Relaxed crystal structures

CuAlSnS4 (I-4), relaxed in r2SCAN:
{"group": "I-4", "cell": {"a": 5.436, "c": 10.379}, "sites": [["Cu", "2a", 0, 0, 0], ["Al", "2c", 0, 0.5, 0.25], ["Sn", "2b", 0, 0, 0.5], ["S", "8g", 0.2608, 0.2576, 0.6333]]}
